Relaxed structures from a DFT study of Pt on Si's site next to interstitial H in Si (Fd-3m)

They can include metastable forms and reference structures, such as a clean host or a free molecule. Learned potentials proposed many of the starting structures, and made any amorphous part.

A periodic cell (HPtSi215, net moment 1 μB), relaxed in HSE06:
217
Lattice="16.3327 0 0 0 0 16.3327 0 -16.3327 0" pbc="T T T"
Si 0.683 -15.651 0.683
Si 6.13 -15.652 0.674
Si 11.579 -15.659 0.669
Si 3.405 -12.93 0.679
Si 8.852 -12.933 0.676
Si 14.298 -12.934 0.675
Si 0.682 -10.206 0.682
Si 6.126 -10.209 0.68
Si 11.57 -10.213 0.675
Si 3.402 -7.483 0.685
Si 8.846 -7.489 0.679
Si 14.288 -7.497 0.694
Si 0.684 -4.765 0.691
Si 6.125 -4.762 0.683
Si 11.563 -4.767 0.686
Si 3.427 -2.035 0.706
Si 8.859 -2.045 0.668
Si 14.294 -2.043 0.683
Si 4.768 -14.291 2.038
Si 10.214 -14.296 2.031
Si 15.655 -14.29 2.043
Si 2.044 -11.568 2.041
Si 7.488 -11.571 2.038
Si 12.932 -11.573 2.036
Si 10.208 -8.852 2.037
Si 4.764 -8.847 2.042
Si 15.654 -8.85 2.05
Si 7.485 -6.127 2.04
Si 12.928 -6.126 2.045
Si 10.205 -3.404 2.044
Si 15.652 -3.403 2.047
Si 2.044 -0.678 2.047
Si 7.492 -0.682 2.032
Si 12.932 -0.683 2.042
Si 2.042 -6.125 2.052
Si 4.775 -3.403 2.058
Si 8.85 -15.653 3.395
Si 14.291 -15.651 3.402
Si 3.405 -15.648 3.404
Si 0.682 -12.926 3.403
Si 6.126 -12.929 3.4
Si 11.57 -12.934 3.396
Si 3.402 -10.206 3.403
Si 8.846 -10.209 3.4
Si 14.289 -10.208 3.401
Si 0.678 -7.483 3.411
Si 6.122 -7.484 3.404
Si 11.565 -7.489 3.401
Si 3.4 -4.759 3.411
Si 8.841 -4.764 3.403
Si 14.288 -4.763 3.406
Si 0.68 -2.039 3.406
Si 6.132 -2.039 3.407
Si 11.567 -2.042 3.402
Si 2.045 -14.287 4.764
Si 7.488 -14.292 4.757
Si 12.929 -14.291 4.762
Si 4.764 -11.567 4.762
Si 10.208 -11.572 4.758
Si 15.654 -11.559 4.759
Si 2.041 -8.843 4.766
Si 7.484 -8.847 4.762
Si 12.928 -8.846 4.763
Si 4.76 -6.123 4.767
Si 10.203 -6.128 4.76
Si 15.648 -6.12 4.771
Si 2.035 -3.398 4.773
Si 7.482 -3.403 4.766
Si 12.926 -3.403 4.765
Si 4.761 -0.678 4.767
Si 10.205 -0.681 4.761
Si 15.649 -0.679 4.765
Si 11.566 -15.653 6.122
Si 0.678 -15.646 6.122
Si 6.127 -15.649 6.122
Si 3.403 -12.924 6.126
Si 8.847 -12.93 6.12
Si 14.288 -12.915 6.112
Si 0.678 -10.198 6.126
Si 6.122 -10.205 6.124
Si 11.565 -10.208 6.12
Si 3.397 -7.48 6.129
Si 8.841 -7.485 6.124
Si 14.284 -7.48 6.129
Si 0.669 -4.754 6.137
Si 6.116 -4.76 6.128
Si 11.561 -4.766 6.121
Si 3.393 -2.035 6.135
Si 8.841 -2.042 6.119
Si 14.285 -2.038 6.125
Si 4.767 -14.288 7.482
Si 10.206 -14.291 7.483
Si 15.657 -14.265 7.465
Si 2.042 -11.557 7.484
Si 7.485 -11.569 7.482
Si 12.928 -11.564 7.483
Si 4.76 -8.842 7.486
Si 10.203 -8.849 7.481
Si 15.648 -8.838 7.489
Si 2.032 -6.118 7.491
Si 7.477 -6.124 7.485
Si 12.92 -6.119 7.49
Si 4.754 -3.398 7.492
Si 10.194 -3.406 7.473
Si 15.628 -3.4 7.502
Si 2.027 -0.668 7.5
Si 7.483 -0.68 7.483
Si 12.916 -0.689 7.486
Si 8.844 -15.652 8.844
Si 3.406 -15.644 8.847
Si 14.273 -15.618 8.805
Si 0.684 -12.918 8.844
Si 6.126 -12.926 8.847
Si 11.563 -12.923 8.842
Si 3.4 -10.198 8.85
Si 8.841 -10.206 8.845
Si 14.288 -10.203 8.846
Si 6.116 -7.481 8.849
Si 11.561 -7.488 8.843
Si 8.84 -4.767 8.842
Si 11.557 -2.068 8.836
Si 6.122 -2.04 8.847
Si 0.669 -7.472 8.855
Si 3.387 -4.754 8.855
Si 14.252 -4.741 8.867
Si 0.648 -2.036 8.867
Si 7.486 -14.291 10.206
Si 12.931 -14.279 10.197
Si 2.082 -14.245 10.2
Si 4.775 -11.551 10.206
Si 10.205 -11.565 10.205
Si 15.652 -11.562 10.206
Si 2.035 -8.836 10.211
Si 7.482 -8.843 10.206
Si 12.926 -8.844 10.206
Si 4.754 -6.117 10.211
Si 10.194 -6.136 10.203
Si 15.628 -6.107 10.209
Si 2.025 -3.388 10.22
Si 7.483 -3.404 10.205
Si 4.762 -0.678 10.208
Si 10.206 -0.695 10.189
Si 15.661 -0.558 10.185
Si 12.919 -3.347 10.262
Si 11.597 -15.687 11.536
Si 0.722 -15.599 11.541
Si 11.557 -4.773 11.541
Si 6.125 -15.651 11.568
Si 3.427 -12.903 11.574
Si 8.859 -12.942 11.564
Si 14.294 -12.926 11.566
Si 0.68 -10.203 11.57
Si 6.132 -10.202 11.57
Si 11.567 -10.207 11.567
Si 3.392 -7.474 11.574
Si 8.84 -7.49 11.567
Si 14.285 -7.484 11.571
Si 6.122 -4.762 11.569
Si 0.647 -4.74 11.572
Si 3.4 -2.035 11.574
Si 8.847 -2.044 11.565
Pt 14.426 -2.045 11.564
H 15.514 -1.203 12.409
Si 4.764 -14.291 12.931
Si 10.231 -14.314 12.921
Si 15.664 -14.285 12.92
Si 2.044 -11.562 12.931
Si 7.492 -11.577 12.927
Si 12.932 -11.567 12.926
Si 4.761 -8.842 12.931
Si 10.205 -8.848 12.928
Si 15.649 -8.844 12.93
Si 2.026 -6.109 12.94
Si 7.483 -6.126 12.929
Si 12.916 -6.123 12.92
Si 4.762 -3.401 12.931
Si 10.206 -3.42 12.915
Si 2.027 -0.683 12.926
Si 7.486 -0.684 12.925
Si 12.981 -0.715 12.895
Si 15.66 -3.423 13.052
Si 3.395 -15.655 14.286
Si 8.858 -15.661 14.281
Si 14.309 -15.671 14.271
Si 0.683 -12.926 14.291
Si 6.13 -12.935 14.29
Si 11.579 -12.94 14.282
Si 3.405 -10.205 14.294
Si 8.85 -10.214 14.289
Si 14.291 -10.207 14.291
Si 0.677 -7.487 14.295
Si 6.127 -7.487 14.292
Si 11.566 -7.487 14.289
Si 3.406 -4.762 14.298
Si 8.844 -4.765 14.29
Si 14.273 -4.804 14.324
Si 0.723 -2.068 14.343
Si 11.596 -2.073 14.256
Si 6.125 -2.041 14.291
Si 7.497 -14.295 15.646
Si 12.942 -14.301 15.641
Si 10.214 -11.578 15.645
Si 7.488 -8.852 15.65
Si 10.231 -0.688 15.629
Si 2.042 -14.29 15.651
Si 4.768 -11.571 15.65
Si 15.655 -11.566 15.651
Si 2.045 -8.845 15.655
Si 12.929 -8.847 15.651
Si 4.767 -6.127 15.654
Si 10.206 -6.126 15.651
Si 15.657 -6.144 15.676
Si 2.082 -3.41 15.697
Si 7.486 -3.403 15.65
Si 12.931 -3.412 15.663
Si 4.764 -0.678 15.65
Si 15.664 -0.689 15.657
